Relaxed surfaces of Ce3Rh4 (R-3)

Miller indices refer to the conventional cell with roughly a = 13.0 Å, c = 5.7 Å. A slab's termination, or an adsorbate's site, needn't be the most stable one. Unless it was free, the lattice is the bulk crystal's, which may come from another functional.

A (4-3-11) slab with O2H added as an adsorbate (Ce24HO2Rh32), relaxed in RPBE with the first 28 atoms held:
59
Lattice="8.5108 0 0 -0.9749 12.2223 0 0 0 26.4913" pbc="T T F"
Rh 6.073 12.121 6.915
Ce 4.828 5.31 7.194
Rh 4.214 7.458 7.445
Ce 1.895 11.465 7.625
Ce 6.355 9.961 7.82
Ce 0.423 3.248 7.929
Rh 2.598 2.726 8.105
Rh 0.864 0.277 8.28
Rh 5.307 3.302 8.305
Ce 1.082 7.558 8.282
Rh 3.276 9.761 8.603
Rh 7.377 5.041 8.84
Rh 6.887 7.727 8.912
Rh 2.509 5.473 9.135
Ce 5.874 0.624 9.214
Rh 0.277 9.904 9.619
Rh 2.864 0.837 10.19
Rh 7.36 2.632 10.361
Ce 4.401 7.225 10.469
Rh 5.615 10.539 10.755
Ce 0.519 5.195 10.949
Ce 3.966 3.402 11.009
Rh 1.64 7.878 11.136
Ce 0.289 0.132 11.262
Ce 2.762 10.562 11.322
Rh 6.176 5.218 11.517
Ce 7.39 8.531 11.803
Rh 5.406 0.903 11.91
Rh 1.387 2.628 12.214
Rh 2.939 5.697 12.456
Rh 4.476 8.666 13.019
Ce 7.052 2.936 13.091
Rh 0.466 10.523 13.127
Ce 3.111 0.851 13.748
Rh -0.323 6.121 13.665
Ce 5.6 11.19 13.754
Rh 4.246 3.579 13.909
Ce 5.31 6.222 14.034
Ce 1.875 7.933 14.041
Rh 0.124 0.787 14.401
Ce 1.52 4.15 14.576
Rh 7.116 8.71 14.715
Rh 2.923 10.615 14.873
Rh 5.675 1.53 15.117
Rh 6.819 4.257 15.533
Ce 0.134 10.763 15.952
Rh 2.307 1.422 16.464
Rh 5.888 11.564 16.46
Rh 2.497 8.347 16.673
Rh 2.722 5.574 16.844
Ce -0.473 6.811 16.757
Ce 4.88 8.748 16.764
Ce 4.377 4.011 16.907
Ce 7.726 1.919 17.137
Ce 4.326 0.295 17.179
Rh 0.62 3.718 17.285
O 6.37 7.514 17.767
O 5.422 2.248 18.425
H 5.355 2.351 19.39

A (4-3-11) slab with O2H added as an adsorbate (Ce24HO2Rh32), relaxed in RPBE with the first 28 atoms held:
59
Lattice="8.5108 0 0 -0.9749 12.2223 0 0 0 26.4913" pbc="T T F"
Ce 3.329 12.154 6.847
Ce 8.03 1.857 7.045
Rh 0.962 4.481 6.959
Rh 2.587 8.478 7.111
Ce 4.285 3.841 7.19
Ce -0.134 6.599 7.461
Ce 4.815 8.728 7.537
Rh 6.011 11.432 7.538
Rh 2.309 1.61 7.584
Ce 0.184 10.753 7.973
Rh 3.154 5.908 8.229
Rh 6.872 4.166 8.255
Rh 5.594 1.527 8.544
Rh 7.192 8.605 9.011
Rh 2.955 10.596 9.099
Rh 0.234 0.855 9.601
Ce 1.425 4.019 9.551
Ce 5.422 6.191 9.987
Ce 1.93 8.011 9.959
Rh 4.255 3.534 10.085
Ce 5.606 11.28 10.211
Ce 3.134 0.851 10.271
Rh -0.281 6.195 10.466
Ce 7.016 2.881 10.752
Rh 0.49 10.51 10.86
Rh 4.504 8.715 11.031
Rh 2.948 5.706 11.47
Rh 1.391 2.697 11.91
Rh 5.498 0.87 11.956
Ce 7.446 8.581 12.16
Rh 6.34 5.514 12.748
Ce 2.537 10.51 12.695
Ce 0.13 0.217 12.934
Ce 0.591 5.167 12.89
Rh 1.596 7.8 13.022
Ce 4.283 3.589 13.11
Rh 5.542 10.517 13.125
Rh 3.046 1.071 13.512
Rh 7.175 2.723 13.499
Ce 4.414 7.413 13.474
Rh 0.316 9.799 14.586
Rh 2.72 5.446 14.707
Rh 7.211 7.504 14.779
Ce 5.181 0.413 14.929
Rh 3.308 9.729 15.029
Rh 7.859 4.866 15.276
Rh 7.437 0.683 15.595
Rh 1.743 0.06 15.707
Rh 3.069 2.671 15.924
Ce 0.893 3.155 15.946
Ce 6.47 9.94 15.913
Rh 5.809 3.168 15.963
Ce 1.338 7.449 16.067
Rh 4.592 7.497 16.279
Ce 5.126 5.266 16.562
Ce 1.232 10.756 17.354
O 1.401 8.716 17.787
O 7.461 10.294 18.028
H 7.486 9.498 18.588

A (4-3-11) slab with O2H added as an adsorbate (Ce24HO2Rh32), relaxed in RPBE with the first 28 atoms held:
59
Lattice="8.5108 0 0 -0.9749 12.2223 0 0 0 26.4913" pbc="T T F"
Rh 6.073 12.121 6.915
Ce 4.828 5.31 7.194
Rh 4.214 7.458 7.445
Ce 1.895 11.465 7.625
Ce 6.355 9.961 7.82
Ce 0.423 3.248 7.929
Rh 2.598 2.726 8.105
Rh 0.864 0.277 8.28
Rh 5.307 3.302 8.305
Ce 1.082 7.558 8.282
Rh 3.276 9.761 8.603
Rh 7.377 5.041 8.84
Rh 6.887 7.727 8.912
Rh 2.509 5.473 9.135
Ce 5.874 0.624 9.214
Rh 0.277 9.904 9.619
Rh 2.864 0.837 10.19
Rh 7.36 2.632 10.361
Ce 4.401 7.225 10.469
Rh 5.615 10.539 10.755
Ce 0.519 5.195 10.949
Ce 3.966 3.402 11.009
Rh 1.64 7.878 11.136
Ce 0.289 0.132 11.262
Ce 2.762 10.562 11.322
Rh 6.176 5.218 11.517
Ce 7.39 8.531 11.803
Rh 5.406 0.903 11.91
Rh 1.353 2.612 12.123
Rh 2.972 5.656 12.465
Ce 6.987 2.876 13.101
Rh 4.618 8.804 13.08
Rh 0.393 10.582 13.342
Rh -0.374 6.198 13.576
Ce 5.717 11.239 13.693
Ce 3.079 0.873 13.759
Ce 1.936 8.041 13.928
Rh 4.217 3.588 14.035
Ce 5.394 6.175 14.076
Rh 0.044 0.957 14.527
Ce 1.378 4.043 14.493
Rh 3.01 10.784 14.938
Rh 5.614 1.383 15.078
Rh 7.165 8.631 15.053
Rh 3.06 5.982 15.628
Rh 6.816 4.056 15.656
Ce 0.135 10.853 16.058
Rh 2.254 1.738 16.306
Ce 4.709 8.823 16.44
Rh 5.87 11.384 16.357
Ce -0.191 6.656 16.53
Rh 2.458 8.525 16.735
Ce 4.399 3.763 16.922
Rh 0.784 4.612 17.067
Ce 4.272 0.298 17.271
Ce 7.6 1.853 17.541
O 5.314 2.111 18.122
O 8.375 1.286 19.434
H 8.365 1.006 20.36

A (4-3-11) slab with O2H added as an adsorbate (Ce24HO2Rh32), relaxed in RPBE with the first 28 atoms held:
59
Lattice="8.5108 0 0 -0.9749 12.2223 0 0 0 26.4913" pbc="T T F"
Rh 6.073 12.121 6.915
Ce 4.828 5.31 7.194
Rh 4.214 7.458 7.445
Ce 1.895 11.465 7.625
Ce 6.355 9.961 7.82
Ce 0.423 3.248 7.929
Rh 2.598 2.726 8.105
Rh 0.864 0.277 8.28
Rh 5.307 3.302 8.305
Ce 1.082 7.558 8.282
Rh 3.276 9.761 8.603
Rh 7.377 5.041 8.84
Rh 6.887 7.727 8.912
Rh 2.509 5.473 9.135
Ce 5.874 0.624 9.214
Rh 0.277 9.904 9.619
Rh 2.864 0.837 10.19
Rh 7.36 2.632 10.361
Ce 4.401 7.225 10.469
Rh 5.615 10.539 10.755
Ce 0.519 5.195 10.949
Ce 3.966 3.402 11.009
Rh 1.64 7.878 11.136
Ce 0.289 0.132 11.262
Ce 2.762 10.562 11.322
Rh 6.176 5.218 11.517
Ce 7.39 8.531 11.803
Rh 5.406 0.903 11.91
Rh 1.304 2.595 12.093
Rh 2.99 5.632 12.473
Rh 4.63 8.746 12.963
Ce 6.948 2.894 13.22
Rh 0.328 10.569 13.254
Ce 3.224 0.909 13.692
Rh -0.36 6.166 13.659
Ce 5.659 11.289 13.831
Ce 1.844 7.996 13.941
Ce 5.385 6.231 13.954
Rh 4.35 3.699 14.297
Rh 0.239 1.004 14.469
Ce 1.505 4.046 14.478
Rh 2.969 10.546 14.679
Rh 7.123 8.644 14.99
Rh 2.994 6.173 15.581
Rh 5.716 1.677 15.734
Rh 7.072 4.237 15.708
Ce 0.283 10.824 15.995
Rh 2.703 1.726 16.06
Rh 6.241 11.537 16.443
Ce 4.873 8.638 16.53
Ce -0.377 6.616 16.68
Rh 2.593 8.69 16.827
Ce 3.533 12.131 16.985
Ce 8.301 2.021 17.094
Rh 1.07 4.137 17.221
Ce 4.427 4.517 17.294
O 5.985 6.753 17.955
O 2.866 4.117 18.4
H 5.988 6.917 18.915

A (11-20) slab with S added as an adsorbate (Ce24Rh32S), relaxed in RPBE with the first 28 atoms held:
57
Lattice="-3.852 7.5892 0 -7.704 -7.5892 0 0 0 28.2001" pbc="T T F"
Rh -6.987 1.85 7.116
Rh -1.209 1.85 7.116
Ce -6.208 -5.982 7.212
Ce -4.282 1.607 7.212
Rh -7.808 -3.063 7.412
Ce -10.096 -2.565 7.435
Ce -4.318 -2.565 7.435
Rh -5.882 4.526 7.412
Rh -8.677 -0.193 8.212
Rh -2.899 -0.193 8.212
Rh -5.798 -0.586 8.295
Rh -3.872 7.003 8.295
Ce -7.134 2.259 9.525
Ce -1.356 2.259 9.525
Rh -6.132 -4.546 9.618
Rh -4.206 3.043 9.618
Ce -7.199 -1.979 10.129
Ce -5.273 5.611 10.129
Rh -10.014 -2.429 10.517
Rh -4.236 -2.429 10.517
Ce -10.136 0.396 11.042
Ce -4.358 0.396 11.042
Rh -7.32 0.508 11.627
Rh -1.542 0.508 11.627
Rh -8.088 -4.302 12.003
Rh -6.162 3.287 12.003
Ce -5.273 -4.191 12.588
Ce -3.347 3.398 12.588
Rh -5.403 -1.287 12.972
Rh -3.382 6.332 13.023
Ce -2.453 -1.953 13.404
Ce -8.227 -1.921 13.52
Rh -3.571 0.898 14.094
Ce -8.305 -6.287 14.25
Rh -9.323 0.898 14.161
Ce -6.377 1.329 14.207
Rh -6.823 -4.07 15.2
Rh -4.911 3.542 15.183
Rh -2.014 3.469 15.238
Rh -7.797 3.428 15.325
Ce -5.171 -1.658 15.691
Rh -2.294 -1.285 15.848
Ce -3.31 5.899 15.788
Rh -7.972 -1.521 16.246
Ce -9.371 1.366 16.947
Ce -3.615 1.462 16.915
Rh -6.505 0.891 17.088
Rh -0.814 0.854 17.133
Rh -5.677 -3.353 17.719
Ce -8.41 -4.022 17.793
Ce -6.415 3.859 17.768
Rh -3.565 3.98 17.798
Rh -9.696 -1.294 18.581
Rh -2.655 -0.985 18.606
Ce -6.708 -0.834 18.971
Ce -4.231 6.588 19.313
S -4.46 -2.373 19.61

A (11-20) slab with S added as an adsorbate (Ce24Rh32S), relaxed in RPBE with the first 28 atoms held:
57
Lattice="-3.852 7.5892 0 -7.704 -7.5892 0 0 0 28.2001" pbc="T T F"
Rh -6.987 1.85 7.116
Rh -1.209 1.85 7.116
Ce -6.208 -5.982 7.212
Ce -4.282 1.607 7.212
Rh -7.808 -3.063 7.412
Ce -10.096 -2.565 7.435
Ce -4.318 -2.565 7.435
Rh -5.882 4.526 7.412
Rh -8.677 -0.193 8.212
Rh -2.899 -0.193 8.212
Rh -5.798 -0.586 8.295
Rh -3.872 7.003 8.295
Ce -7.134 2.259 9.525
Ce -1.356 2.259 9.525
Rh -6.132 -4.546 9.618
Rh -4.206 3.043 9.618
Ce -7.199 -1.979 10.129
Ce -5.273 5.611 10.129
Rh -10.014 -2.429 10.517
Rh -4.236 -2.429 10.517
Ce -10.136 0.396 11.042
Ce -4.358 0.396 11.042
Rh -7.32 0.508 11.627
Rh -1.542 0.508 11.627
Rh -8.088 -4.302 12.003
Rh -6.162 3.287 12.003
Ce -5.273 -4.191 12.588
Ce -3.347 3.398 12.588
Rh -5.348 -1.252 12.971
Rh -3.407 6.306 13.002
Ce -8.202 -1.911 13.496
Ce -2.422 -1.951 13.557
Ce -8.24 -6.268 14.164
Rh -9.334 0.886 14.199
Rh -3.579 0.916 14.202
Ce -6.392 1.409 14.166
Rh -6.904 -3.998 15.206
Rh -2.075 3.358 15.196
Rh -7.881 3.465 15.361
Rh -4.976 3.47 15.363
Ce -5.189 -1.561 15.689
Ce -3.248 5.852 15.731
Rh -2.188 -1.359 16.043
Rh -8.02 -1.25 16.093
Rh -0.876 0.996 16.996
Rh -6.715 1.112 17.038
Ce -9.508 1.449 17.106
Ce -3.842 1.618 17.068
Ce -8.502 -3.733 17.74
Rh -5.717 -3.234 17.768
Ce -6.903 4.029 18.117
Rh -4.595 4.439 18.068
Rh -4.046 -0.768 18.218
Rh -9.878 -1.977 18.439
Ce -6.852 -0.621 18.936
Ce -0.899 -0.448 19.033
S -9.572 0.082 19.674

A (41-50) slab with S added as an adsorbate (Ce48Rh64S), relaxed in RPBE with the first 56 atoms held:
113
Lattice="11.5561 0 0 -1.926 20.0792 0 0 0 25.2004" pbc="T T F"
Ce -0.338 18.341 6.799
Ce 5.44 18.341 6.799
Ce 2.168 5.021 6.863
Ce 7.946 5.021 6.863
Rh 2.685 17.948 6.931
Rh 8.463 17.948 6.931
Rh 2.771 0.17 7.194
Rh 8.549 0.17 7.194
Rh 5.13 5.554 7.259
Rh 10.909 5.554 7.259
Rh -0.017 0.776 7.465
Rh 5.761 0.776 7.465
Ce 4.26 13.092 7.637
Ce 10.038 13.092 7.637
Ce 4.704 7.891 7.693
Ce 10.482 7.891 7.693
Rh 1.346 12.845 7.663
Rh 7.124 12.845 7.663
Rh 4.192 15.665 7.948
Rh 9.97 15.665 7.948
Rh 1.804 7.251 8.186
Rh 7.582 7.251 8.186
Ce 4.568 2.541 8.296
Ce 10.346 2.541 8.296
Rh 1.862 2.921 8.296
Rh 7.64 2.921 8.296
Ce 1.344 15.201 8.358
Ce 7.122 15.201 8.358
Rh 4.469 10.301 9.055
Rh 10.247 10.301 9.055
Ce 1.574 10.36 9.161
Ce 7.352 10.36 9.161
Ce 2.478 18.391 9.291
Ce 8.256 18.391 9.291
Rh 3.468 5.202 9.499
Rh 9.246 5.202 9.499
Rh -0.384 17.667 9.634
Rh 5.394 17.667 9.634
Ce 1.421 0.448 10.129
Ce 7.199 0.448 10.129
Ce 0.506 5.289 10.087
Ce 6.284 5.289 10.087
Rh 0 12.908 10.108
Rh 2.889 12.908 10.108
Rh 5.778 12.908 10.108
Rh 8.667 12.908 10.108
Rh 0.384 8.149 10.583
Rh 6.162 8.149 10.583
Rh 4.236 0.534 10.718
Rh 10.014 0.534 10.718
Ce 3.347 7.682 10.952
Ce 9.125 7.682 10.952
Ce -1.421 15.301 10.972
Ce 4.358 15.301 10.972
Rh 1.542 15.854 11.192
Rh 7.32 15.854 11.192
Rh 0.433 2.695 11.284
Rh 6.193 2.716 11.274
Ce 3.389 3.341 11.749
Ce 9.22 3.345 11.735
Ce 4.588 10.851 11.73
Ce 10.342 10.873 11.697
Rh 3.46 18.007 11.845
Rh 9.241 18.004 11.839
Rh 1.999 10.085 12.216
Rh 7.687 10.183 12.151
Rh 2.005 5.669 12.425
Rh 7.782 5.709 12.44
Rh 10.663 5.754 12.494
Ce 1.576 13.138 12.46
Ce 7.342 13.18 12.471
Rh 4.89 5.718 12.553
Ce 0.486 18.144 12.604
Ce 6.246 18.144 12.615
Rh 8.018 0.962 12.931
Rh 4.428 13.42 12.939
Rh 10.203 13.428 12.941
Rh 2.223 0.979 12.974
Ce 5.189 0.146 13.378
Ce 10.967 0.12 13.38
Ce 6.103 8.206 13.639
Ce 0.365 8.298 13.678
Rh 3.464 8.056 13.805
Rh 9.039 8.143 13.802
Ce 6.509 3.287 14.204
Ce 0.594 3.303 14.29
Rh 0.245 11.281 14.279
Rh 0.138 15.64 14.332
Rh 5.9 15.636 14.343
Ce 3.139 16.022 14.339
Ce 8.906 16.037 14.32
Rh 5.994 11.284 14.371
Rh 9.44 2.788 14.726
Rh 3.564 2.816 14.814
Rh 0.6 5.741 14.834
Rh 6.564 5.584 14.919
Ce 9.356 5.396 15.044
Ce 8.857 10.604 14.955
Ce 3.582 5.236 15.105
Ce 3.074 10.563 15.059
Rh 2.745 12.98 15.204
Rh 8.535 12.98 15.211
Rh 1.976 17.774 15.252
Rh 7.739 17.757 15.272
Rh -0.825 18.316 15.483
Rh 4.948 18.331 15.481
Rh 5.053 0.525 15.737
Ce -0.105 13.6 15.682
Ce 5.656 13.566 15.693
Ce 2.247 0.184 15.846
Rh 10.783 0.456 15.77
Ce 8.038 0.191 15.859
S 2.094 7.536 15.895

A (41-50) slab with S added as an adsorbate (Ce48Rh64S), relaxed in RPBE with the first 56 atoms held:
113
Lattice="11.5561 0 0 -1.926 20.0792 0 0 0 25.2004" pbc="T T F"
Ce -0.338 18.341 6.799
Ce 5.44 18.341 6.799
Ce 2.168 5.021 6.863
Ce 7.946 5.021 6.863
Rh 2.685 17.948 6.931
Rh 8.463 17.948 6.931
Rh 2.771 0.17 7.194
Rh 8.549 0.17 7.194
Rh 5.13 5.554 7.259
Rh 10.909 5.554 7.259
Rh -0.017 0.776 7.465
Rh 5.761 0.776 7.465
Ce 4.26 13.092 7.637
Ce 10.038 13.092 7.637
Ce 4.704 7.891 7.693
Ce 10.482 7.891 7.693
Rh 1.346 12.845 7.663
Rh 7.124 12.845 7.663
Rh 4.192 15.665 7.948
Rh 9.97 15.665 7.948
Rh 1.804 7.251 8.186
Rh 7.582 7.251 8.186
Ce 4.568 2.541 8.296
Ce 10.346 2.541 8.296
Rh 1.862 2.921 8.296
Rh 7.64 2.921 8.296
Ce 1.344 15.201 8.358
Ce 7.122 15.201 8.358
Rh 4.469 10.301 9.055
Rh 10.247 10.301 9.055
Ce 1.574 10.36 9.161
Ce 7.352 10.36 9.161
Ce 2.478 18.391 9.291
Ce 8.256 18.391 9.291
Rh 3.468 5.202 9.499
Rh 9.246 5.202 9.499
Rh -0.384 17.667 9.634
Rh 5.394 17.667 9.634
Ce 1.421 0.448 10.129
Ce 7.199 0.448 10.129
Ce 0.506 5.289 10.087
Ce 6.284 5.289 10.087
Rh 0 12.908 10.108
Rh 2.889 12.908 10.108
Rh 5.778 12.908 10.108
Rh 8.667 12.908 10.108
Rh 0.384 8.149 10.583
Rh 6.162 8.149 10.583
Rh 4.236 0.534 10.718
Rh 10.014 0.534 10.718
Ce 3.347 7.682 10.952
Ce 9.125 7.682 10.952
Ce -1.421 15.301 10.972
Ce 4.358 15.301 10.972
Rh 1.542 15.854 11.192
Rh 7.32 15.854 11.192
Rh 0.428 2.699 11.272
Rh 6.204 2.705 11.28
Ce 3.406 3.335 11.739
Ce 9.179 3.329 11.742
Ce 4.544 10.868 11.745
Ce 10.321 10.854 11.742
Rh 3.466 18 11.845
Rh 9.242 18.004 11.845
Rh 7.676 10.129 12.23
Rh 1.827 10.209 12.22
Rh 7.754 5.665 12.449
Rh 1.98 5.681 12.478
Rh 4.86 5.726 12.529
Rh 10.635 5.704 12.533
Ce 7.379 13.132 12.46
Ce 1.596 13.202 12.458
Ce 0.494 18.144 12.611
Ce 6.265 18.129 12.611
Rh 2.245 0.933 12.938
Rh 8.017 0.933 12.933
Rh 4.474 13.427 12.923
Rh -1.292 13.615 12.875
Ce 5.207 0.118 13.379
Ce 10.976 0.1 13.377
Ce 6.141 8.191 13.574
Rh 3.365 8.123 13.704
Ce 0.394 8.169 13.69
Rh 9.071 8.029 13.773
Ce 0.65 3.239 14.232
Ce 6.396 3.281 14.25
Rh -0.038 11.541 14.258
Rh 5.97 15.615 14.341
Ce 3.206 16.049 14.348
Ce 8.917 15.999 14.33
Rh 6.064 11.351 14.413
Rh 0.199 15.716 14.435
Rh 3.586 2.802 14.741
Rh 9.326 2.783 14.756
Rh 0.645 5.537 14.923
Rh 6.459 5.62 14.902
Ce 3.511 5.347 15.023
Ce 9.279 5.283 15.051
Ce 2.911 10.615 15.056
Rh 8.819 12.715 15.072
Ce 8.987 10.356 15.212
Rh 2.833 13.026 15.188
Rh 7.78 17.746 15.273
Rh 2.026 17.781 15.291
Rh -0.806 18.32 15.503
Rh 4.992 18.332 15.505
Rh 5.047 0.508 15.749
Rh 10.827 0.495 15.747
Ce 5.807 13.501 15.663
Ce 0.067 13.744 15.811
Ce 2.277 0.18 15.858
Ce 8.06 0.2 15.857
S 0.284 9.855 15.977

A (4-3-11) slab with S added as an adsorbate (Ce24Rh32S), relaxed in RPBE with the first 28 atoms held:
57
Lattice="8.5108 0 0 -0.9749 12.2223 0 0 0 26.4913" pbc="T T F"
Rh 6.073 12.121 6.915
Ce 4.828 5.31 7.194
Rh 4.214 7.458 7.445
Ce 1.895 11.465 7.625
Ce 6.355 9.961 7.82
Ce 0.423 3.248 7.929
Rh 2.598 2.726 8.105
Rh 0.864 0.277 8.28
Rh 5.307 3.302 8.305
Ce 1.082 7.558 8.282
Rh 3.276 9.761 8.603
Rh 7.377 5.041 8.84
Rh 6.887 7.727 8.912
Rh 2.509 5.473 9.135
Ce 5.874 0.624 9.214
Rh 0.277 9.904 9.619
Rh 2.864 0.837 10.19
Rh 7.36 2.632 10.361
Ce 4.401 7.225 10.469
Rh 5.615 10.539 10.755
Ce 0.519 5.195 10.949
Ce 3.966 3.402 11.009
Rh 1.64 7.878 11.136
Ce 0.289 0.132 11.262
Ce 2.762 10.562 11.322
Rh 6.176 5.218 11.517
Ce 7.39 8.531 11.803
Rh 5.406 0.903 11.91
Rh 1.317 2.58 12.083
Rh 2.994 5.68 12.483
Rh 4.639 8.778 13.066
Ce 6.954 2.866 13.179
Rh 0.453 10.538 13.24
Rh -0.324 6.181 13.592
Ce 5.692 11.255 13.732
Ce 3.16 0.856 13.79
Ce 1.949 8.041 13.943
Rh 4.257 3.592 14.045
Ce 5.444 6.204 14.038
Rh 0.204 0.896 14.422
Ce 1.408 4.013 14.394
Rh 3.059 10.674 14.878
Rh 7.234 8.598 15.033
Rh 5.585 1.52 15.488
Rh 3.144 5.967 15.638
Rh 6.871 4.148 15.722
Ce 0.194 10.728 16.131
Rh 2.294 1.738 16.361
Ce 4.802 8.725 16.431
Rh 5.92 11.408 16.361
Ce -0.083 6.607 16.56
Ce 4.299 3.889 16.823
Ce 8.006 1.846 16.929
Rh 2.583 8.384 16.937
Rh 0.973 4.493 17.007
Ce 3.221 12.11 17.296
S 1.668 10.103 18.407

A (4-3-11) slab with S added as an adsorbate (Ce24Rh32S), relaxed in RPBE with the first 28 atoms held:
57
Lattice="8.5108 0 0 -0.9749 12.2223 0 0 0 26.4913" pbc="T T F"
Rh 6.073 12.121 6.915
Ce 4.828 5.31 7.194
Rh 4.214 7.458 7.445
Ce 1.895 11.465 7.625
Ce 6.355 9.961 7.82
Ce 0.423 3.248 7.929
Rh 2.598 2.726 8.105
Rh 0.864 0.277 8.28
Rh 5.307 3.302 8.305
Ce 1.082 7.558 8.282
Rh 3.276 9.761 8.603
Rh 7.377 5.041 8.84
Rh 6.887 7.727 8.912
Rh 2.509 5.473 9.135
Ce 5.874 0.624 9.214
Rh 0.277 9.904 9.619
Rh 2.864 0.837 10.19
Rh 7.36 2.632 10.361
Ce 4.401 7.225 10.469
Rh 5.615 10.539 10.755
Ce 0.519 5.195 10.949
Ce 3.966 3.402 11.009
Rh 1.64 7.878 11.136
Ce 0.289 0.132 11.262
Ce 2.762 10.562 11.322
Rh 6.176 5.218 11.517
Ce 7.39 8.531 11.803
Rh 5.406 0.903 11.91
Rh 1.298 2.59 12.113
Rh 2.978 5.664 12.499
Rh 4.625 8.816 13.086
Ce 6.904 2.88 13.198
Rh 0.445 10.575 13.275
Rh -0.346 6.247 13.557
Ce 3.128 0.881 13.694
Ce 5.714 11.259 13.728
Ce 1.949 8.086 13.938
Ce 5.397 6.18 14.021
Rh 4.189 3.553 14.145
Ce 1.377 4.097 14.44
Rh 0.254 0.958 14.49
Rh 7.199 8.64 15.049
Rh 3.061 10.798 15.021
Rh 5.57 1.439 15.477
Rh 6.782 4.158 15.744
Rh 3.087 6.036 15.707
Ce 0.296 10.862 16.153
Rh 2.751 2.088 16.331
Ce 4.799 8.689 16.395
Rh 6.066 11.341 16.35
Ce -0.178 6.723 16.511
Rh 2.545 8.579 16.807
Ce 8.058 1.84 16.967
Ce 4.328 4.02 16.955
Rh 0.849 4.659 17.023
Ce 3.491 12.116 17.365
S 1.862 0.692 18.127

A (11-20) slab with C added as an adsorbate (CCe24Rh32), relaxed in RPBE with the first 28 atoms held:
57
Lattice="-3.852 7.5892 0 -7.704 -7.5892 0 0 0 28.2001" pbc="T T F"
Rh -6.987 1.85 7.116
Rh -1.209 1.85 7.116
Ce -6.208 -5.982 7.212
Ce -4.282 1.607 7.212
Rh -7.808 -3.063 7.412
Ce -10.096 -2.565 7.435
Ce -4.318 -2.565 7.435
Rh -5.882 4.526 7.412
Rh -8.677 -0.193 8.212
Rh -2.899 -0.193 8.212
Rh -5.798 -0.586 8.295
Rh -3.872 7.003 8.295
Ce -7.134 2.259 9.525
Ce -1.356 2.259 9.525
Rh -6.132 -4.546 9.618
Rh -4.206 3.043 9.618
Ce -7.199 -1.979 10.129
Ce -5.273 5.611 10.129
Rh -10.014 -2.429 10.517
Rh -4.236 -2.429 10.517
Ce -10.136 0.396 11.042
Ce -4.358 0.396 11.042
Rh -7.32 0.508 11.627
Rh -1.542 0.508 11.627
Rh -8.088 -4.302 12.003
Rh -6.162 3.287 12.003
Ce -5.273 -4.191 12.588
Ce -3.347 3.398 12.588
Rh -3.476 6.283 12.933
Rh -5.34 -1.275 12.994
Ce -8.224 -1.901 13.537
Ce -2.44 -1.947 13.599
Rh -9.295 0.828 14.055
Rh -3.498 0.912 14.083
Ce -6.324 1.353 14.121
Ce -8.296 -6.198 14.167
Rh -6.909 -3.935 15.075
Rh -7.856 3.493 15.272
Rh -4.96 3.49 15.318
Rh -2.045 3.621 15.343
Ce -3.319 5.963 15.736
Ce -5.175 -1.597 15.811
Rh -1.781 -0.595 16.13
Rh -7.939 -1.259 16.248
Rh -6.507 1.24 16.903
Ce -9.32 1.503 16.881
Ce -3.573 1.608 16.979
Rh -8.134 -5.802 17.06
Ce -6.646 4.146 17.741
Rh -6.288 -3.479 17.76
Rh -3.693 4.329 17.944
Ce -8.798 -3.473 18.246
Rh -3.355 -0.881 18.383
C -4.989 -2.087 18.454
Rh -9.782 -0.828 18.543
Ce -6.585 -0.513 18.928
Ce -0.608 -0.495 18.953
